Relaxed crystal structures

GaAl3N4 (Pm), relaxed in PBE0:
{"group": "Pm", "cell": {"a": 5.029, "b": 3.124, "c": 5.408, "beta": 90.03}, "sites": [["Ga", "1a", 0, 0, 0], ["Al", "1a", 0.4986, 0, 0.3347], ["Al", "1b", 0.4991, 0.5, 0.8314], ["Al", "1b", 0.999, 0.5, 0.4992], ["N", "1a", 0.389, 0, 0.9999], ["N", "1a", 0.8766, 0, 0.3403], ["N", "1b", 0.3772, 0.5, 0.4991], ["N", "1b", 0.8747, 0.5, 0.8259]]}
